Relaxed point defects in SrSn3Sb4 (Pnma)

Each is one defect in a periodic cell, named by the atoms that it adds and removes. Nearby atoms may have rearranged, and its site needn't be the most stable one. Unless it was free, the lattice is the bulk crystal's, which may come from another functional.

One Sr vacancy (Sb48Sn36Sr11), relaxed in r2SCAN+rVV10:
95
Lattice="10.1318 0 0 0 13.1229 0 0 13.1229 23.1862" pbc="T T T"
Sn 3.474 1.094 0.308
Sn 3.492 5.393 0.334
Sn 3.492 9.917 0.334
Sb 9.419 3.242 0.729
Sb 9.389 7.655 0.679
Sb 9.419 12.068 0.729
Sb 3.024 7.655 2.142
Sb 2.916 3.208 2.212
Sb 2.916 12.103 2.212
Sb 7.19 5.446 2.92
Sb 7.19 9.864 2.92
Sb 7.242 14.216 2.892
Sr 0.612 5.452 3.032
Sr 0.612 9.859 3.032
Sn 5.459 3.244 3.412
Sn 5.459 12.066 3.412
Sn 5.506 7.655 3.47
Sb 9.866 3.198 5.32
Sb 9.866 12.112 5.32
Sb 9.758 7.655 5.388
Sn 7.921 14.216 5.731
Sn 7.94 5.386 5.768
Sn 2.837 5.461 5.8
Sn 2.837 9.849 5.8
Sn 7.94 9.924 5.768
Sn 2.754 14.216 5.776
Sb 4.735 7.655 6.181
Sb 4.728 12.042 6.151
Sb 4.728 16.391 6.151
Sn 0.426 7.655 8.09
Sn 0.41 12.035 8.059
Sn 0.41 16.398 8.059
Sr 5.692 5.459 8.525
Sr 5.692 9.851 8.525
Sr 5.688 14.216 8.519
Sb 2.123 5.458 8.66
Sb 2.123 9.852 8.66
Sb 2.116 14.216 8.697
Sb 8.088 7.655 9.43
Sb 8.088 12.029 9.43
Sb 8.088 16.404 9.43
Sb 4.339 7.655 10.91
Sb 4.338 12.032 10.912
Sb 4.338 16.401 10.912
Sn 8.603 9.843 11.312
Sn 8.607 14.216 11.308
Sn 8.603 18.59 11.312
Sn 1.516 12.032 11.844
Sn 1.516 16.401 11.844
Sn 1.519 7.655 11.853
Sb 5.777 9.841 12.234
Sb 5.78 14.216 12.234
Sb 5.777 18.592 12.234
Sb 2.052 9.843 13.734
Sb 2.052 14.216 13.729
Sb 2.052 18.59 13.734
Sb 8.009 12.029 14.518
Sb 8.009 16.404 14.518
Sb 8.009 20.778 14.517
Sr 4.449 12.029 14.622
Sr 4.449 16.403 14.622
Sr 4.447 20.778 14.623
Sn 9.72 9.841 15.077
Sn 9.72 14.216 15.074
Sn 9.72 18.592 15.077
Sb 5.411 9.843 17.001
Sb 5.406 14.216 17.005
Sb 5.411 18.59 17.001
Sn 2.257 12.028 17.416
Sn 7.316 12.031 17.379
Sn 2.257 16.405 17.416
Sn 7.316 16.402 17.379
Sn 2.259 20.778 17.422
Sn 7.318 20.778 17.379
Sb 0.352 14.216 17.791
Sb 0.351 18.59 17.794
Sb 0.351 22.966 17.794
Sn 4.646 14.216 19.731
Sn 4.649 18.594 19.725
Sn 4.649 22.962 19.725
Sr 9.506 12.034 20.18
Sr 9.506 16.399 20.18
Sr 9.516 20.778 20.177
Sb 2.937 12.027 20.278
Sb 2.937 16.406 20.278
Sb 2.939 20.778 20.285
Sb 7.114 14.216 21.053
Sb 7.115 18.594 21.056
Sb 7.115 22.962 21.056
Sb 0.684 14.216 22.551
Sb 0.681 18.574 22.552
Sb 0.681 22.982 22.552
Sn 6.609 16.401 22.941
Sn 6.566 20.778 22.935
Sn 6.609 25.155 22.941

One Sn vacancy (Sb48Sn35Sr12), relaxed in r2SCAN+rVV10:
95
Lattice="10.1318 0 0 0 13.1229 0 0 13.1229 23.1862" pbc="T T T"
Sn 3.513 1.094 0.268
Sn 3.49 5.407 0.318
Sn 3.49 9.903 0.318
Sb 9.431 3.239 0.708
Sb 9.385 7.655 0.681
Sb 9.431 12.072 0.708
Sb 2.999 7.655 2.14
Sb 2.947 3.188 2.201
Sb 2.947 12.122 2.201
Sb 7.184 5.451 2.868
Sb 7.184 9.859 2.868
Sb 7.222 14.216 2.903
Sr 0.624 5.425 3.031
Sr 0.624 9.885 3.031
Sn 5.494 7.655 3.432
Sn 5.464 3.256 3.467
Sn 5.464 12.054 3.467
Sr 2.299 14.216 5.082
Sb 9.755 3.233 5.349
Sb 9.755 12.077 5.349
Sb 9.784 7.655 5.361
Sn 7.869 5.455 5.731
Sn 7.869 9.855 5.731
Sn 2.851 5.457 5.804
Sn 2.851 9.853 5.804
Sn 7.83 14.216 5.759
Sb 4.747 7.655 6.156
Sb 4.675 12.047 6.172
Sb 4.675 16.385 6.172
Sn 0.408 7.655 8.079
Sn 0.418 12.063 8.071
Sn 0.418 16.37 8.071
Sr 5.667 5.445 8.501
Sr 5.667 9.865 8.501
Sr 5.581 14.216 8.487
Sb 2.106 5.459 8.655
Sb 2.106 9.851 8.655
Sb 2.06 14.216 8.877
Sb 8.062 7.655 9.404
Sb 8.06 12.043 9.393
Sb 8.06 16.389 9.393
Sb 4.316 7.655 10.889
Sb 4.333 12.033 10.915
Sb 4.333 16.4 10.915
Sn 8.585 9.856 11.271
Sn 8.603 14.216 11.272
Sn 8.585 18.577 11.271
Sn 1.499 7.655 11.84
Sn 1.498 12.068 11.806
Sn 1.498 16.365 11.806
Sb 5.763 9.835 12.218
Sb 5.783 14.216 12.233
Sb 5.763 18.598 12.218
Sb 2.037 9.844 13.71
Sb 2.035 14.216 13.711
Sb 2.037 18.589 13.71
Sb 7.995 12.024 14.502
Sb 7.995 16.409 14.502
Sb 7.996 20.778 14.503
Sr 4.433 12.026 14.602
Sr 4.433 16.406 14.602
Sr 4.428 20.778 14.608
Sn 9.713 9.838 15.057
Sn 9.702 14.216 15.052
Sn 9.713 18.595 15.057
Sb 5.401 9.842 16.985
Sb 5.394 14.216 16.986
Sb 5.401 18.591 16.985
Sn 2.245 12.027 17.396
Sn 7.305 12.031 17.362
Sn 2.245 16.406 17.396
Sn 7.305 16.402 17.362
Sn 2.246 20.778 17.41
Sn 7.308 20.778 17.364
Sb 0.34 14.216 17.768
Sb 0.336 18.589 17.778
Sb 0.336 22.967 17.778
Sn 4.641 14.216 19.714
Sn 4.644 18.592 19.708
Sn 4.644 22.963 19.708
Sr 9.503 12.036 20.162
Sr 9.503 16.397 20.162
Sr 9.506 20.778 20.164
Sb 2.928 12.027 20.255
Sb 2.928 16.406 20.255
Sb 2.937 20.778 20.28
Sb 7.111 14.216 21.035
Sb 7.108 18.587 21.046
Sb 7.108 22.968 21.046
Sb 0.706 14.216 22.526
Sb 0.674 18.577 22.536
Sb 0.674 22.979 22.536
Sn 6.612 16.393 22.934
Sn 6.57 20.778 22.919
Sn 6.612 25.162 22.934

One Sb vacancy (Sb47Sn36Sr12), relaxed in r2SCAN+rVV10:
95
Lattice="10.1318 0 0 0 13.1229 0 0 13.1229 23.1862" pbc="T T T"
Sn 3.575 5.496 0.274
Sn 3.575 9.815 0.274
Sb 9.759 3.118 0.461
Sb 9.759 12.194 0.461
Sb 9.452 7.656 0.664
Sb 2.965 3.198 1.969
Sb 2.965 12.114 1.969
Sb 2.989 7.656 2.17
Sb 7.152 5.455 2.903
Sb 7.152 9.857 2.903
Sb 7.221 14.217 2.922
Sr 0.597 5.418 2.97
Sr 0.597 9.894 2.97
Sr 0.571 14.217 3.107
Sn 5.425 3.235 3.359
Sn 5.425 12.076 3.359
Sn 5.463 7.656 3.475
Sb 9.736 7.656 5.346
Sb 9.738 3.297 5.41
Sb 9.738 12.015 5.41
Sn 2.784 5.467 5.787
Sn 7.825 5.474 5.76
Sn 2.784 9.845 5.787
Sn 7.825 9.838 5.76
Sn 2.794 14.217 5.816
Sn 7.84 14.217 5.783
Sb 4.702 12.032 6.113
Sb 4.702 16.403 6.113
Sb 4.683 7.656 6.189
Sn 0.381 7.656 8.062
Sn 0.392 12.028 8.114
Sn 0.392 16.407 8.114
Sr 5.656 5.461 8.531
Sr 5.656 9.851 8.531
Sr 5.653 14.217 8.521
Sb 2.098 5.477 8.653
Sb 2.098 9.835 8.653
Sb 2.101 14.217 8.673
Sb 8.06 7.656 9.428
Sb 8.057 12.033 9.446
Sb 8.057 16.401 9.446
Sb 4.341 7.656 10.926
Sb 4.332 12.029 10.927
Sb 4.332 16.405 10.927
Sn 8.608 9.838 11.31
Sn 8.604 14.217 11.324
Sn 8.608 18.596 11.31
Sn 1.521 7.656 11.868
Sn 1.516 12.037 11.883
Sn 1.516 16.398 11.883
Sb 5.785 9.844 12.242
Sb 5.779 14.217 12.24
Sb 5.785 18.591 12.242
Sb 2.083 9.843 13.745
Sb 2.083 18.592 13.745
Sb 2.083 14.217 13.766
Sb 8.05 12.03 14.535
Sb 8.05 16.405 14.535
Sb 8.049 20.779 14.536
Sr 4.487 12.028 14.64
Sr 4.487 16.406 14.64
Sr 4.484 20.779 14.641
Sn 9.76 9.843 15.095
Sn 9.754 14.217 15.108
Sn 9.76 18.592 15.095
Sb 5.455 9.846 17.024
Sb 5.468 14.217 17.016
Sb 5.455 18.589 17.024
Sn 2.316 12.034 17.419
Sn 7.37 12.025 17.397
Sn 2.316 16.401 17.419
Sn 7.37 16.409 17.397
Sn 2.316 20.779 17.41
Sn 7.36 20.779 17.396
Sb 0.411 14.217 17.827
Sb 0.413 18.591 17.805
Sb 0.413 22.967 17.805
Sn 4.745 14.217 19.742
Sn 4.725 18.587 19.759
Sn 4.725 22.971 19.759
Sr 9.575 12.01 20.194
Sr 9.575 16.424 20.194
Sr 9.57 20.779 20.171
Sb 3.004 12.042 20.275
Sb 3.004 16.393 20.275
Sb 3.004 20.779 20.26
Sb 7.182 14.217 21.129
Sb 7.196 18.589 21.083
Sb 7.196 22.969 21.083
Sb 0.77 18.617 22.515
Sb 0.77 22.941 22.515
Sn 2.234 14.217 23.018
Sn 6.856 16.428 23.049
Sn 6.639 20.779 22.95
Sn 6.856 25.13 23.049
